Relaxed surfaces of Sr3Tc4O12 (Im-3m)

Miller indices refer to the conventional cell with roughly a = 7.8 Å. A slab's termination, or an adsorbate's site, needn't be the most stable one. Unless it was free, the lattice is the bulk crystal's, which may come from another functional.

A (100) slab (48 O, 12 Sr and 16 Tc atoms), relaxed in r2SCAN with the first 38 atoms held:
76
Lattice="7.8105 0 0 0 7.8105 0 0 0 29.1075" pbc="T T F"
Sr 3.905 0 11.605
O 1.992 1.992 11.605
O 5.819 1.992 11.605
Sr 0 3.905 11.605
Sr 3.905 3.905 11.605
O 1.992 5.819 11.605
O 5.819 5.819 11.605
O 3.905 1.914 13.519
O 1.914 3.905 13.519
O 5.897 3.905 13.519
O 3.905 5.897 13.519
O 1.992 0 13.597
O 5.819 0 13.597
O 0 1.992 13.597
Tc 1.953 1.953 13.558
Tc 5.858 1.953 13.558
O 0 5.819 13.597
Tc 1.953 5.858 13.558
Tc 5.858 5.858 13.558
Sr 0 0 15.511
Sr 3.905 0 15.511
O 1.914 1.914 15.511
O 5.897 1.914 15.511
Sr 0 3.905 15.511
O 1.914 5.897 15.511
O 5.897 5.897 15.511
O 1.992 0 17.424
O 5.819 0 17.424
O 0 1.992 17.424
O 0 5.819 17.424
O 3.905 1.914 17.502
Tc 1.953 1.953 17.463
Tc 5.858 1.953 17.463
O 1.914 3.905 17.502
O 5.897 3.905 17.502
Tc 1.953 5.858 17.463
O 3.905 5.897 17.502
Tc 5.858 5.858 17.463
O 1.796 1.796 7.736
O 6.014 1.796 7.736
O 1.796 6.014 7.736
O 6.014 6.014 7.736
Sr 3.905 0 7.842
Sr 0 3.905 7.842
Sr 0 0 7.995
O 3.905 1.92 9.63
Tc 1.957 1.957 9.618
Tc 5.854 1.957 9.618
O 1.92 3.905 9.63
O 5.891 3.905 9.63
Tc 1.957 5.854 9.618
O 3.905 5.891 9.63
Tc 5.854 5.854 9.618
O 2.02 0 9.691
O 5.79 0 9.691
O 0 2.02 9.691
O 0 5.79 9.691
Sr 3.905 0 19.481
O 2.029 2.029 19.467
O 5.781 2.029 19.467
Sr 0 3.905 19.481
Sr 3.905 3.905 19.479
O 2.029 5.781 19.467
O 5.782 5.782 19.467
Tc 1.923 1.923 21.344
Tc 5.888 1.923 21.345
Tc 1.923 5.888 21.345
Tc 5.888 5.888 21.344
O 3.905 1.936 21.432
O 1.936 3.905 21.432
O 5.874 3.905 21.432
O 3.905 5.874 21.432
O 1.963 0 21.459
O 5.847 0 21.459
O 0 1.963 21.459
O 0 5.847 21.459

A (211) slab (96 O, 24 Sr and 32 Tc atoms), relaxed in r2SCAN with the first 46 atoms held:
152
Lattice="11.0457 0 0 0 13.5282 0 0 0 28.0907" pbc="T T F"
O 1.408 0 12.515
O 9.637 0 12.515
O 4.115 6.719 12.451
O 6.931 6.719 12.451
O 1.408 6.764 12.515
O 9.637 6.764 12.515
O 4.115 13.483 12.451
O 6.931 13.483 12.451
Sr 0 2.255 13.264
O 2.706 2.255 13.264
O 8.34 2.255 13.264
Tc 0 5.637 13.264
Tc 5.523 5.637 13.264
Sr 0 9.019 13.264
O 2.706 9.019 13.264
O 8.34 9.019 13.264
Tc 0 12.401 13.264
Tc 5.523 12.401 13.264
O 1.408 4.509 14.013
O 9.637 4.509 14.013
O 1.408 11.274 14.013
O 9.637 11.274 14.013
O 4.115 4.555 14.077
O 6.931 4.555 14.077
O 4.115 11.319 14.077
O 6.931 11.319 14.077
O 0 0.045 14.827
O 0 6.809 14.827
Sr 2.761 0 14.858
Sr 8.284 0 14.858
Tc 2.761 3.382 14.858
Tc 8.284 3.382 14.858
O 5.523 6.719 14.89
Sr 2.761 6.764 14.858
Sr 8.284 6.764 14.858
Tc 2.761 10.146 14.858
Tc 8.284 10.146 14.858
O 5.523 13.483 14.89
O 1.408 2.21 15.64
O 9.637 2.21 15.64
O 1.408 8.974 15.64
O 9.637 8.974 15.64
O 4.115 2.255 15.703
O 6.931 2.255 15.703
O 4.115 9.019 15.703
O 6.931 9.019 15.703
O 2.577 6.628 7.162
O 8.469 6.628 7.162
O 2.577 13.392 7.162
O 8.468 13.392 7.162
O 5.523 2.005 8.549
O 0 2.2 8.53
Sr 2.751 2.183 8.53
Sr 8.295 2.183 8.53
O 5.523 8.769 8.549
Sr 2.75 8.947 8.53
Sr 8.295 8.947 8.53
O 0 8.964 8.53
Tc 2.681 5.628 8.562
Tc 8.365 5.628 8.562
Tc 2.681 12.392 8.562
Tc 8.365 12.392 8.562
O 4.118 4.484 8.933
O 6.928 4.484 8.933
O 4.118 11.248 8.933
O 6.928 11.248 8.933
O 1.442 4.368 9.08
O 9.603 4.368 9.08
O 1.442 11.132 9.08
O 9.603 11.132 9.08
Tc 5.523 3.348 9.909
Tc 5.523 10.112 9.909
O 2.916 0.006 10.002
O 8.13 0.006 10.002
Tc 0 3.275 9.986
O 2.916 6.77 10.002
O 8.13 6.77 10.002
Tc 0 10.039 9.986
Sr 5.523 0.134 10.271
Sr 5.523 6.898 10.271
O 4.071 2.34 10.769
O 6.975 2.34 10.769
O 4.071 9.104 10.769
O 6.975 9.104 10.769
O 1.413 2.318 10.873
O 9.633 2.318 10.873
O 1.413 9.082 10.873
O 9.633 9.082 10.873
O 5.523 4.66 11.516
O 5.523 11.424 11.516
O 0 4.488 11.635
O 0 11.252 11.635
Tc 2.76 1.145 11.714
Tc 8.285 1.145 11.714
Tc 2.76 7.909 11.714
Tc 8.285 7.909 11.714
Sr 2.802 4.455 11.772
Sr 8.244 4.455 11.772
Sr 2.802 11.219 11.772
Sr 8.244 11.219 11.772
Sr 5.523 4.5 16.229
Sr 5.523 11.264 16.229
Tc 0 1.111 16.372
Tc 5.523 1.092 16.449
Tc 0 7.875 16.372
Tc 5.523 7.856 16.45
O 2.871 4.451 16.51
O 8.175 4.451 16.51
O 2.871 11.215 16.51
O 8.175 11.215 16.51
O 1.42 0.044 17.145
O 9.626 0.044 17.145
O 1.42 6.808 17.145
O 9.626 6.808 17.145
O 4.116 6.707 17.25
O 6.93 6.707 17.25
O 4.116 13.471 17.25
O 6.93 13.471 17.25
Sr 2.715 2.239 18.04
Sr 8.331 2.239 18.04
Sr 2.715 9.004 18.04
Sr 8.331 9.004 18.04
Tc 2.664 5.717 18.114
Tc 8.382 5.717 18.114
Tc 2.664 12.481 18.114
Tc 8.382 12.481 18.114
O 0 2.121 18.152
O 5.523 2.273 18.191
O 0 8.885 18.152
O 5.523 9.037 18.191
O 1.276 4.592 18.798
O 9.77 4.592 18.798
O 1.276 11.356 18.798
O 9.77 11.356 18.798
O 3.889 4.409 19.165
O 7.156 4.409 19.165
O 3.889 11.173 19.165
O 7.156 11.173 19.165
Tc 5.523 3.766 19.254
Tc 5.523 10.53 19.254
O 2.523 0.124 19.487
O 8.523 0.124 19.487
O 2.523 6.888 19.487
O 8.523 6.888 19.487
Tc 0 3.293 19.588
Sr 0 6.757 19.59
Tc 0 10.057 19.588
Sr 0 13.521 19.589
O 1.344 2.585 20.439
O 9.701 2.585 20.439
O 1.344 9.349 20.439
O 9.702 9.349 20.439

A (210) slab (72 O, 18 Sr and 24 Tc atoms, net moment 2.1 μB), relaxed in r2SCAN with the first 38 atoms held:
114
Lattice="7.8105 0 0 0 17.4648 0 0 0 25.0931" pbc="T T F"
O 1.914 0.035 11.228
O 5.897 0.035 11.228
O 0 4.384 11.193
Tc 1.953 4.366 11.245
Tc 5.858 4.366 11.245
O 3.905 13.046 11.228
Tc 1.953 13.099 11.245
Tc 5.858 13.099 11.245
O 3.905 4.349 11.298
O 1.992 8.697 11.263
O 5.819 8.697 11.263
O 0 13.151 11.263
O 1.992 2.602 12.084
O 5.819 2.602 12.084
Sr 0 6.986 12.119
Sr 3.905 6.986 12.119
Sr 0 15.718 12.119
O 1.992 11.37 12.154
O 5.819 11.37 12.154
O 3.905 9.623 12.939
O 0 0.821 12.974
Tc 1.953 0.873 12.992
O 3.905 0.926 13.009
Tc 5.858 0.873 12.992
O 1.992 5.274 12.974
O 5.819 5.274 12.974
O 0 9.588 13.044
Tc 1.953 9.606 12.992
Tc 5.858 9.606 12.992
O 1.914 13.937 13.009
O 5.897 13.937 13.009
O 1.914 7.842 13.83
O 5.897 7.842 13.83
Sr 3.905 3.493 13.865
Sr 0 12.225 13.865
Sr 3.905 12.225 13.865
O 1.914 16.609 13.9
O 5.897 16.609 13.9
O 0.005 11.509 7.529
O 0.003 2.861 7.557
O 3.905 2.429 7.729
O 3.903 11.467 7.75
Tc 1.965 2.482 7.878
Tc 5.84 2.486 7.875
O 1.825 6.875 7.911
O 6 6.884 7.908
Tc 1.922 11.192 7.922
Tc 5.914 11.192 7.92
O 1.971 15.46 7.91
O 5.879 15.512 7.894
O 6.075 0.808 8.531
O 1.982 9.505 8.495
O 5.797 9.505 8.496
O 1.758 0.803 8.559
Sr 0.015 14.068 8.647
Sr 0 5.278 8.683
Sr 3.902 14.081 8.716
O 1.934 12.476 9.268
O 5.883 12.47 9.264
O 1.902 3.557 9.383
O 5.905 3.571 9.372
Tc 1.937 7.767 9.405
Tc 5.847 7.765 9.403
Tc 1.961 16.508 9.435
Tc 5.846 16.5 9.41
O 3.946 16.668 9.433
O 7.81 7.803 9.631
O 3.906 7.864 9.584
O 7.785 16.467 9.613
Sr 3.903 1.613 10.448
Sr 3.907 10.348 10.44
O 5.844 14.834 10.389
O 1.964 14.857 10.424
Sr 7.809 1.68 10.492
O 1.903 6.143 10.459
O 5.901 6.144 10.457
O 0.003 14.973 14.735
O 7.81 6.068 14.762
Tc 1.943 6.188 14.775
O 3.905 6.158 14.793
Tc 5.867 6.188 14.766
O 2.079 10.533 14.834
O 5.721 10.529 14.849
O 3.906 14.706 14.805
Tc 1.946 14.909 14.774
Tc 5.871 14.918 14.784
O 6.037 1.544 15.028
O 1.801 1.557 14.957
Sr 3.902 17.406 15.477
Sr 0.007 8.668 15.576
O 1.759 13.152 15.796
Sr 0.018 17.23 15.804
O 6.056 13.174 15.87
O 3.941 2.451 16.089
O 5.631 4.521 16.15
O 2.16 4.563 16.183
O 7.794 11.08 16.222
Tc 1.925 2.713 16.385
O 3.918 11.921 16.42
Tc 5.855 2.692 16.463
O 7.77 2.98 16.509
Tc 1.955 11.434 16.465
Tc 5.86 11.443 16.455
O 2.135 15.868 16.47
O 5.676 15.886 16.475
O 1.736 7.105 16.554
O 6.068 7.082 16.555
Sr 7.806 5.428 17.131
Sr 3.896 6.319 17.176
Sr 3.901 14.308 17.208
O 2.028 1.959 17.935
O 5.758 2.065 18.029
O 5.804 10.875 18.047
O 2.002 10.894 18.055

A (100) slab (96 O, 24 Sr and 32 Tc atoms, net moment 0.1 μB), relaxed in r2SCAN:
152
Lattice="7.8105 0 0 0 15.621 0 0 0 31.021" pbc="T T F"
O 2.15 5.619 7.725
O 5.66 5.619 7.725
O 1.9 2.249 7.823
O 5.91 2.248 7.823
Sr 3.905 7.496 7.847
Sr 0 3.969 7.87
Sr 3.905 3.843 8.039
O 3.905 9.738 9.171
O 2.013 7.856 9.467
O 5.798 7.856 9.467
Tc 1.958 1.858 9.58
O 3.906 1.871 9.6
Tc 5.852 1.858 9.58
O 0 5.849 9.577
Tc 1.936 5.853 9.627
Tc 5.874 5.853 9.627
O 1.962 11.739 9.642
O 5.848 11.739 9.642
O 0 13.628 9.602
O 3.905 13.702 9.586
O 1.941 15.607 9.564
O 5.87 15.607 9.564
O 0 1.935 9.742
O 3.905 5.899 9.748
Tc 1.991 9.832 9.715
Tc 5.819 9.832 9.715
Tc 1.979 13.624 9.704
Tc 5.831 13.624 9.704
O 1.874 3.878 9.812
O 5.937 3.878 9.811
O 0 9.818 9.83
Sr 0 0.017 11.621
Sr 3.905 0.008 11.578
O 1.979 1.79 11.568
O 5.832 1.79 11.568
Sr 0 3.905 11.589
O 1.828 6.035 11.615
O 5.982 6.035 11.615
Sr 3.905 7.709 11.631
Sr 0 7.856 11.579
O 2.132 9.578 11.568
O 5.678 9.578 11.568
Sr 0 11.768 11.59
O 1.87 13.833 11.569
O 5.941 13.832 11.569
O 0 9.79 13.327
O 0 1.983 13.418
Tc 1.95 1.967 13.532
Tc 5.861 1.967 13.533
O 1.899 3.915 13.493
O 5.911 3.915 13.493
Tc 1.942 5.871 13.545
O 3.905 5.89 13.544
Tc 5.869 5.871 13.545
O 1.888 11.725 13.485
O 5.923 11.725 13.485
O 0 13.66 13.529
O 3.905 13.698 13.541
O 2.013 0.009 13.582
O 5.798 0.009 13.581
O 0 5.843 13.592
O 2.012 7.823 13.614
O 5.798 7.823 13.614
Tc 1.96 9.772 13.581
Tc 5.851 9.772 13.581
Tc 1.958 13.677 13.575
Tc 5.852 13.677 13.575
O 3.905 1.945 13.659
O 3.905 9.762 13.753
O 1.875 2.111 15.506
O 5.936 2.111 15.506
Sr 0 3.932 15.511
Sr 3.905 3.895 15.481
O 2.04 5.731 15.522
O 5.771 5.731 15.522
Sr 3.905 7.801 15.52
O 1.875 9.921 15.515
O 5.936 9.921 15.515
Sr 0 11.742 15.51
Sr 3.905 11.705 15.54
O 2.04 13.541 15.499
O 5.771 13.541 15.499
Sr 3.905 15.612 15.501
O 3.905 1.951 17.268
O 2.012 0.012 17.407
O 5.798 0.012 17.407
Tc 1.96 1.962 17.44
Tc 5.851 1.962 17.44
Tc 1.958 5.866 17.446
Tc 5.852 5.866 17.446
O 2.013 7.82 17.44
O 5.798 7.82 17.439
O 3.905 9.755 17.362
O 0 13.653 17.429
O 1.888 3.915 17.536
O 5.923 3.915 17.536
O 0 5.849 17.492
O 3.905 5.887 17.48
Tc 1.95 9.778 17.488
Tc 5.861 9.778 17.489
O 1.899 11.726 17.528
O 5.912 11.726 17.528
Tc 1.942 13.681 17.476
O 3.905 13.7 17.477
Tc 5.869 13.681 17.476
O 0 9.793 17.603
O 0 1.98 17.694
Sr 0 0.046 19.442
Sr 0 3.958 19.431
Sr 0 7.827 19.4
Sr 3.905 7.818 19.443
Sr 0 11.716 19.432
O 1.828 13.845 19.406
O 5.982 13.845 19.406
Sr 3.905 15.52 19.39
O 2.132 1.768 19.453
O 5.678 1.768 19.453
O 1.869 6.022 19.452
O 5.941 6.022 19.452
O 1.979 9.601 19.453
O 5.832 9.601 19.453
O 0 2.008 21.191
O 1.874 11.689 21.21
O 5.937 11.689 21.209
Tc 1.992 2.022 21.306
Tc 5.819 2.022 21.306
Tc 1.979 5.814 21.317
Tc 5.831 5.814 21.317
O 0 9.745 21.279
O 3.905 13.709 21.273
O 1.963 3.928 21.379
O 5.848 3.928 21.379
O 0 5.817 21.419
O 3.905 5.891 21.435
Tc 1.959 9.669 21.441
O 3.905 9.681 21.421
Tc 5.852 9.669 21.441
O 0 13.659 21.444
Tc 1.936 13.664 21.394
Tc 5.874 13.664 21.394
O 1.941 7.796 21.457
O 5.87 7.796 21.457
O 2.013 0.045 21.554
O 5.798 0.045 21.554
O 3.905 1.927 21.85
Sr 3.906 11.653 22.982
O 1.9 10.058 23.198
O 5.91 10.059 23.198
Sr 0 11.78 23.151
Sr 3.905 15.306 23.174
O 2.15 13.43 23.296
O 5.66 13.43 23.296
